Relaxed structures: Ra2TeF2

Films of Ra2TeF2 were cut with (100) or (101) faces. Each has the bulk's composition, and bare surfaces. Indices refer to the conventional cell of the ordered crystal (I4/mmm). The in-plane lattice was held at the bulk's, and all atoms relaxed.

Ra2TeF2 (I4/mmm), relaxed in HSE06:
{"group": "I4/mmm", "cell": {"a": 4.489, "c": 14.488}, "sites": [["F", "4d", 0, 0.5, 0.25], ["Ra", "4e", 0, 0, 0.3579], ["Te", "2a", 0, 0, 0]]}

The (100) surface of Ra2TeF2 (I4/mmm), 8.9 Å film, relaxed in HSE06:
20
Lattice="14.4875 0 0 0 4.4891 0 0 0 19.6523" pbc="T T F"
Ra 2.429 2.245 6.408
Ra 12.058 2.245 6.408
F 3.643 0 6.473
F 10.844 0 6.473
Te 7.244 2.245 7.028
Te 0 0 7.724
Ra 5.213 0 8.677
Ra 9.274 0 8.677
F 3.556 2.245 8.688
F 10.932 2.245 8.688
F 3.688 0 10.964
F 10.8 0 10.964
Ra 2.031 2.245 10.975
Ra 12.457 2.245 10.975
Te 7.244 2.245 11.928
Te 0 0 12.624
Ra 4.814 0 13.244
Ra 9.673 0 13.244
F 3.601 2.245 13.18
F 10.887 2.245 13.18

The (101) surface of Ra2TeF2 (I4/mmm), 8.5 Å film, relaxed in HSE06:
10
Lattice="4.4891 0 0 -2.2446 7.5836 0 0 0 20.2715" pbc="T T F"
Ra 2.245 0.912 6.753
F 0 2.277 6.835
Te 2.245 6.224 8.109
F 2.245 2.036 9.055
Ra 0 3.616 9.276
Ra 0 7.538 10.996
F 0 1.534 11.217
Te 2.245 4.93 12.163
F 2.245 1.293 13.436
Ra 0 2.658 13.518

The (101) surface of Ra2TeF2 (I4/mmm), 8.5 Å film, relaxed in PBEsol:
10
Lattice="4.4349 0 0 -2.2175 7.4663 0 0 0 20.2715" pbc="T T F"
Ra 2.217 0.919 6.767
F 0 2.277 6.862
Te 2.217 6.154 8.158
F 2.217 2.005 9.061
Ra 0 3.566 9.302
Ra 0 7.416 10.969
F 0 1.51 11.21
Te 2.217 4.827 12.114
F 2.217 1.238 13.41
Ra 0 2.596 13.505

The (101) surface of Ra2TeF2 (I4/mmm), 8.5 Å film, relaxed in r2SCAN:
10
Lattice="4.5065 0 0 -2.2532 7.5475 0 0 0 20.2715" pbc="T T F"
Ra 2.253 0.948 6.731
F 0 2.303 6.853
Te 2.253 6.208 8.084
F 2.253 2.033 9.062
Ra 0 3.6 9.294
Ra 0 7.501 10.978
F 0 1.52 11.21
Te 2.253 4.893 12.188
F 2.253 1.25 13.419
Ra 0 2.605 13.54
